Relaxed structures from a DFT study of AlHCp adsorbed on Al-terminated θ-CuAl2(001)

They can include metastable forms and reference structures, such as a clean host or a free molecule. Learned potentials proposed many of the starting structures, and made any amorphous part.

A slab (Al65C5Cu24H6), relaxed in rev-vdW-DF2 with the first 48 atoms held:
100
Lattice="12.0884 0 0 0 12.0884 0 0 0 25" pbc="T T F"
Al 3.979 0.957 6
Al 10.023 0.957 6
Al 0.957 2.065 6
Al 7.001 2.065 6
Al 5.088 3.979 6
Al 11.132 3.979 6
Al 2.065 5.088 6
Al 8.11 5.088 6
Al 3.979 7.001 6
Al 10.023 7.001 6
Al 0.957 8.11 6
Al 7.001 8.11 6
Al 5.088 10.023 6
Al 11.132 10.023 6
Al 2.065 11.132 6
Al 8.11 11.132 6
Cu 0 0 7.218
Cu 6.044 0 7.218
Cu 3.022 3.022 7.218
Cu 9.066 3.022 7.218
Cu 0 6.044 7.218
Cu 6.044 6.044 7.218
Cu 3.022 9.066 7.218
Cu 9.066 9.066 7.218
Al 2.065 0.957 8.435
Al 8.11 0.957 8.435
Al 5.088 2.065 8.435
Al 11.132 2.065 8.435
Al 0.957 3.979 8.435
Al 7.001 3.979 8.435
Al 3.979 5.088 8.435
Al 10.023 5.088 8.435
Al 2.065 7.001 8.435
Al 8.11 7.001 8.435
Al 5.088 8.11 8.435
Al 11.132 8.11 8.435
Al 0.957 10.023 8.435
Al 7.001 10.023 8.435
Al 3.979 11.132 8.435
Al 10.023 11.132 8.435
Cu 0 0 9.653
Cu 6.044 0 9.653
Cu 3.022 3.022 9.653
Cu 9.066 3.022 9.653
Cu 0 6.044 9.653
Cu 6.044 6.044 9.653
Cu 3.022 9.066 9.653
Cu 9.066 9.066 9.653
Al 10.022 0.939 10.815
Al 3.98 0.956 10.788
Al 0.939 2.086 10.801
Al 11.135 3.979 10.807
Al 2.094 5.128 10.791
Al 8.102 5.072 10.812
Al 9.998 6.964 10.789
Al 0.926 8.122 10.806
Al 5.107 10.001 10.789
Al 11.127 10.005 10.811
Al 8.119 11.136 10.803
Al 2.082 11.161 10.826
Al 6.974 2.113 10.871
Al 5.108 3.974 10.908
Al 4.01 7.038 10.888
Al 6.978 8.086 10.901
Cu 0.01 0.005 12.119
Cu 6.071 0.037 12.093
Cu 3.015 3.026 12.091
Cu 9.089 2.991 12.11
Cu 0.003 6.054 12.102
Cu 9.027 9.05 12.122
Cu 2.943 9.118 12.107
Cu 6.053 6.028 12.199
Al 8.227 0.847 13.054
Al 2.115 0.914 13.066
Al 11.198 2.101 13.103
Al 0.941 3.979 13.096
Al 10.049 5.091 13.095
Al 2.064 7.018 13.104
Al 11.089 8.082 13.122
Al 0.825 9.966 13.084
Al 6.934 10.029 13.07
Al 10.055 11.086 13.141
Al 4.009 11.157 13.111
Al 4.936 1.913 13.197
Al 3.818 5.096 13.162
Al 8.255 7.001 13.226
Al 7.312 4.152 13.316
Al 4.861 8.338 13.304
Al 6.024 6.556 14.665
H 7.587 7.311 14.839
C 5.435 2.592 15.061
C 6.572 3.67 15.146
H 5.678 1.659 15.606
C 4.245 3.272 15.628
H 3.268 2.789 15.717
H 7.421 3.289 15.738
C 5.931 4.922 15.842
C 4.5 4.544 16.024
H 3.759 5.202 16.484
H 6.414 5.172 16.805

A slab (Al65C5Cu24H6), relaxed in rev-vdW-DF2 with the first 48 atoms held:
100
Lattice="12.0884 0 0 0 12.0884 0 0 0 25" pbc="T T F"
Al 3.979 0.957 6
Al 10.023 0.957 6
Al 0.957 2.065 6
Al 7.001 2.065 6
Al 5.088 3.979 6
Al 11.132 3.979 6
Al 2.065 5.088 6
Al 8.11 5.088 6
Al 3.979 7.001 6
Al 10.023 7.001 6
Al 0.957 8.11 6
Al 7.001 8.11 6
Al 5.088 10.023 6
Al 11.132 10.023 6
Al 2.065 11.132 6
Al 8.11 11.132 6
Cu 0 0 7.218
Cu 6.044 0 7.218
Cu 3.022 3.022 7.218
Cu 9.066 3.022 7.218
Cu 0 6.044 7.218
Cu 6.044 6.044 7.218
Cu 3.022 9.066 7.218
Cu 9.066 9.066 7.218
Al 2.065 0.957 8.435
Al 8.11 0.957 8.435
Al 5.088 2.065 8.435
Al 11.132 2.065 8.435
Al 0.957 3.979 8.435
Al 7.001 3.979 8.435
Al 3.979 5.088 8.435
Al 10.023 5.088 8.435
Al 2.065 7.001 8.435
Al 8.11 7.001 8.435
Al 5.088 8.11 8.435
Al 11.132 8.11 8.435
Al 0.957 10.023 8.435
Al 7.001 10.023 8.435
Al 3.979 11.132 8.435
Al 10.023 11.132 8.435
Cu 0 0 9.653
Cu 6.044 0 9.653
Cu 3.022 3.022 9.653
Cu 9.066 3.022 9.653
Cu 0 6.044 9.653
Cu 6.044 6.044 9.653
Cu 3.022 9.066 9.653
Cu 9.066 9.066 9.653
Al 3.972 0.93 10.802
Al 10.009 0.941 10.813
Al 0.956 2.064 10.835
Al 6.985 2.062 10.813
Al 5.09 3.952 10.815
Al 11.143 3.966 10.822
Al 2.072 5.095 10.809
Al 8.107 5.098 10.828
Al 3.97 6.992 10.814
Al 9.997 6.995 10.817
Al 0.944 8.126 10.81
Al 6.966 8.125 10.78
Al 11.14 10.017 10.818
Al 2.092 11.131 10.819
Al 8.106 11.13 10.832
Al 5.064 10.026 10.882
Cu 0.015 0.001 12.129
Cu 3.017 2.996 12.126
Cu 9.064 3.028 12.126
Cu 6.019 6.014 12.129
Cu 12.064 6.048 12.123
Cu 3.047 9.056 12.132
Cu 9.054 9.076 12.126
Cu 6.04 12.064 12.108
Al 6.871 9.863 13.033
Al 2.189 0.831 13.061
Al 8.124 0.932 13.109
Al 5.083 2.017 13.131
Al 11.167 2.103 13.1
Al 6.936 3.894 13.09
Al 0.931 3.963 13.112
Al 3.905 5.091 13.084
Al 9.934 5.165 13.084
Al 2.054 6.972 13.095
Al 8.063 7.024 13.127
Al 11.165 8.162 13.09
Al 0.957 9.999 13.114
Al 9.994 11.178 13.102
Al 4.953 7.909 13.303
Al 4.065 11.05 13.38
H 4.69 8.055 14.994
Al 5.231 9.799 15.343
H 8.067 10.024 16.27
H 6.744 0.279 16.457
C 7.066 10.165 16.673
C 6.379 11.402 16.803
H 6.459 8.073 17.235
C 6.216 9.131 17.173
C 5.108 11.145 17.362
H 4.322 11.879 17.525
C 4.991 9.745 17.586
H 4.132 9.228 18.008

A slab (Al65C5Cu24H6), relaxed in rev-vdW-DF2 with the first 48 atoms held:
100
Lattice="12.0884 0 0 0 12.0884 0 0 0 25" pbc="T T F"
Al 3.979 0.957 6
Al 10.023 0.957 6
Al 0.957 2.065 6
Al 7.001 2.065 6
Al 5.088 3.979 6
Al 11.132 3.979 6
Al 2.065 5.088 6
Al 8.11 5.088 6
Al 3.979 7.001 6
Al 10.023 7.001 6
Al 0.957 8.11 6
Al 7.001 8.11 6
Al 5.088 10.023 6
Al 11.132 10.023 6
Al 2.065 11.132 6
Al 8.11 11.132 6
Cu 0 0 7.218
Cu 6.044 0 7.218
Cu 3.022 3.022 7.218
Cu 9.066 3.022 7.218
Cu 0 6.044 7.218
Cu 6.044 6.044 7.218
Cu 3.022 9.066 7.218
Cu 9.066 9.066 7.218
Al 2.065 0.957 8.435
Al 8.11 0.957 8.435
Al 5.088 2.065 8.435
Al 11.132 2.065 8.435
Al 0.957 3.979 8.435
Al 7.001 3.979 8.435
Al 3.979 5.088 8.435
Al 10.023 5.088 8.435
Al 2.065 7.001 8.435
Al 8.11 7.001 8.435
Al 5.088 8.11 8.435
Al 11.132 8.11 8.435
Al 0.957 10.023 8.435
Al 7.001 10.023 8.435
Al 3.979 11.132 8.435
Al 10.023 11.132 8.435
Cu 0 0 9.653
Cu 6.044 0 9.653
Cu 3.022 3.022 9.653
Cu 9.066 3.022 9.653
Cu 0 6.044 9.653
Cu 6.044 6.044 9.653
Cu 3.022 9.066 9.653
Cu 9.066 9.066 9.653
Al 10.001 0.932 10.825
Al 3.981 0.965 10.806
Al 0.955 2.096 10.804
Al 6.981 2.083 10.785
Al 11.149 3.988 10.836
Al 2.071 5.113 10.793
Al 3.96 6.992 10.777
Al 9.987 6.971 10.787
Al 0.946 8.105 10.801
Al 11.153 10.004 10.798
Al 8.097 11.121 10.799
Al 2.065 11.163 10.803
Al 5.119 4.011 10.918
Al 8.074 5.073 10.874
Al 5.129 9.973 10.865
Al 7.017 8.101 10.961
Cu 12.084 -0.001 12.114
Cu 3.071 3.049 12.124
Cu 9.165 2.999 12.113
Cu 12.068 6.03 12.109
Cu 2.978 9.108 12.089
Cu 9.097 9.084 12.082
Cu 6.034 12.034 12.123
Cu 6.034 6.08 12.23
Al 3.835 11.278 13.013
Al 8.104 0.951 13.102
Al 5.173 2.078 13.067
Al 11.276 2.13 13.088
Al 1.014 4.015 13.141
Al 9.886 5.225 13.054
Al 2.03 7.012 13.094
Al 11.135 8.092 13.109
Al 0.88 9.981 13.097
Al 10.011 11.182 13.074
Al 2.01 1.037 13.154
Al 3.821 5.111 13.24
Al 4.849 8.029 13.176
Al 7.232 3.755 13.269
Al 7.299 10.27 13.322
Al 8.171 7.21 13.422
Al 6.098 5.509 14.659
H 4.522 4.859 14.906
C 6.781 9.3 15.029
C 5.315 8.814 15.069
H 4.521 9.555 15.237
C 7.561 7.968 15.256
H 8.512 8.112 15.796
C 5.302 7.656 15.927
H 6.948 9.997 15.881
C 6.586 7.09 16.029
H 4.4 7.248 16.392
H 6.884 6.483 16.891

A slab (Al65C5Cu24H6), relaxed in rev-vdW-DF2 with the first 48 atoms held:
100
Lattice="12.0884 0 0 0 12.0884 0 0 0 25" pbc="T T F"
Al 3.979 0.957 6
Al 10.023 0.957 6
Al 0.957 2.065 6
Al 7.001 2.065 6
Al 5.088 3.979 6
Al 11.132 3.979 6
Al 2.065 5.088 6
Al 8.11 5.088 6
Al 3.979 7.001 6
Al 10.023 7.001 6
Al 0.957 8.11 6
Al 7.001 8.11 6
Al 5.088 10.023 6
Al 11.132 10.023 6
Al 2.065 11.132 6
Al 8.11 11.132 6
Cu 0 0 7.218
Cu 6.044 0 7.218
Cu 3.022 3.022 7.218
Cu 9.066 3.022 7.218
Cu 0 6.044 7.218
Cu 6.044 6.044 7.218
Cu 3.022 9.066 7.218
Cu 9.066 9.066 7.218
Al 2.065 0.957 8.435
Al 8.11 0.957 8.435
Al 5.088 2.065 8.435
Al 11.132 2.065 8.435
Al 0.957 3.979 8.435
Al 7.001 3.979 8.435
Al 3.979 5.088 8.435
Al 10.023 5.088 8.435
Al 2.065 7.001 8.435
Al 8.11 7.001 8.435
Al 5.088 8.11 8.435
Al 11.132 8.11 8.435
Al 0.957 10.023 8.435
Al 7.001 10.023 8.435
Al 3.979 11.132 8.435
Al 10.023 11.132 8.435
Cu 0 0 9.653
Cu 6.044 0 9.653
Cu 3.022 3.022 9.653
Cu 9.066 3.022 9.653
Cu 0 6.044 9.653
Cu 6.044 6.044 9.653
Cu 3.022 9.066 9.653
Cu 9.066 9.066 9.653
Al 3.963 0.96 10.813
Al 10.023 0.958 10.835
Al 0.95 2.092 10.802
Al 6.987 2.081 10.812
Al 5.084 3.981 10.833
Al 11.159 3.98 10.818
Al 8.118 5.093 10.819
Al 3.943 6.986 10.779
Al 10.011 6.984 10.81
Al 0.948 8.118 10.815
Al 6.975 8.115 10.817
Al 5.085 10.013 10.828
Al 11.139 10.015 10.809
Al 8.121 11.145 10.822
Al 2.068 11.158 10.815
Al 2.042 5.084 10.882
Cu 12.084 0.026 12.127
Cu 3.018 3.048 12.109
Cu 9.082 3.021 12.128
Cu 6.031 6.034 12.126
Cu 0.025 6.055 12.132
Cu 2.998 9.097 12.129
Cu 9.042 9.063 12.123
Cu 6.042 12.082 12.126
Al 3.847 5.25 13.034
Al 8.144 0.919 13.1
Al 2.061 1.006 13.131
Al 5.101 2.087 13.11
Al 11.256 2.192 13.061
Al 6.972 3.93 13.1
Al 10.023 5.112 13.113
Al 8.143 6.949 13.09
Al 5.043 8.088 13.125
Al 11.121 8.139 13.095
Al 6.914 9.947 13.084
Al 0.884 10.02 13.084
Al 9.997 11.148 13.112
Al 3.914 11.217 13.09
Al 1.929 7.204 13.306
Al 1.042 4.062 13.381
H 1.668 7.062 14.997
Al 2.198 5.314 15.346
H 4.882 4.121 16.199
C 3.944 4.429 16.657
H 2.807 2.516 16.793
H 4.208 6.654 16.872
C 2.86 3.585 16.987
C 3.582 5.772 16.983
C 1.817 4.386 17.514
C 2.254 5.741 17.52
H 0.833 4.038 17.818
H 1.69 6.601 17.874

A slab (Al65C5Cu24H6), relaxed in rev-vdW-DF2 with the first 48 atoms held:
100
Lattice="12.0884 0 0 0 12.0884 0 0 0 25" pbc="T T F"
Al 3.979 0.957 6
Al 10.023 0.957 6
Al 0.957 2.065 6
Al 7.001 2.065 6
Al 5.088 3.979 6
Al 11.132 3.979 6
Al 2.065 5.088 6
Al 8.11 5.088 6
Al 3.979 7.001 6
Al 10.023 7.001 6
Al 0.957 8.11 6
Al 7.001 8.11 6
Al 5.088 10.023 6
Al 11.132 10.023 6
Al 2.065 11.132 6
Al 8.11 11.132 6
Cu 0 0 7.218
Cu 6.044 0 7.218
Cu 3.022 3.022 7.218
Cu 9.066 3.022 7.218
Cu 0 6.044 7.218
Cu 6.044 6.044 7.218
Cu 3.022 9.066 7.218
Cu 9.066 9.066 7.218
Al 2.065 0.957 8.435
Al 8.11 0.957 8.435
Al 5.088 2.065 8.435
Al 11.132 2.065 8.435
Al 0.957 3.979 8.435
Al 7.001 3.979 8.435
Al 3.979 5.088 8.435
Al 10.023 5.088 8.435
Al 2.065 7.001 8.435
Al 8.11 7.001 8.435
Al 5.088 8.11 8.435
Al 11.132 8.11 8.435
Al 0.957 10.023 8.435
Al 7.001 10.023 8.435
Al 3.979 11.132 8.435
Al 10.023 11.132 8.435
Cu 0 0 9.653
Cu 6.044 0 9.653
Cu 3.022 3.022 9.653
Cu 9.066 3.022 9.653
Cu 0 6.044 9.653
Cu 6.044 6.044 9.653
Cu 3.022 9.066 9.653
Cu 9.066 9.066 9.653
Al 3.964 0.946 10.814
Al 9.995 0.927 10.798
Al 0.935 2.078 10.81
Al 6.998 2.066 10.809
Al 5.103 3.962 10.81
Al 11.123 3.964 10.824
Al 2.056 5.111 10.817
Al 8.11 5.104 10.796
Al 3.957 7.005 10.785
Al 10.004 6.997 10.844
Al 0.918 8.15 10.754
Al 5.103 9.983 10.836
Al 2.059 11.133 10.824
Al 6.983 8.092 10.886
Al 11.087 10.03 10.879
Al 8.122 11.1 10.886
Cu 0.014 0.002 12.099
Cu 3.021 3.024 12.115
Cu 9.059 3.009 12.096
Cu 5.976 6.049 12.116
Cu 12.047 5.989 12.127
Cu 3.003 9.091 12.105
Cu 6.034 12.086 12.12
Cu 9.037 8.996 12.194
Al 3.818 5.129 13.035
Al 8.149 0.917 13.074
Al 2.05 0.985 13.137
Al 5.141 2.122 13.098
Al 11.113 2.053 13.116
Al 0.896 3.885 13.093
Al 7.001 3.98 13.111
Al 9.9 5.118 13.071
Al 1.921 7.076 13.127
Al 0.859 9.947 13.07
Al 6.832 9.947 13.084
Al 3.878 11.229 13.055
Al 11.207 7.976 13.243
Al 7.98 6.88 13.295
Al 10.16 11.285 13.319
Al 4.612 7.747 13.376
Al 9.394 9.296 14.678
H 10.591 8.052 14.922
C 6.448 9.403 15.033
C 5.41 8.242 15.177
H 6.076 10.335 15.491
C 6.225 7.087 15.592
H 5.817 6.079 15.714
C 7.751 8.898 15.738
C 7.538 7.407 15.792
H 4.568 8.437 15.868
H 8.28 6.707 16.184
H 7.851 9.294 16.77
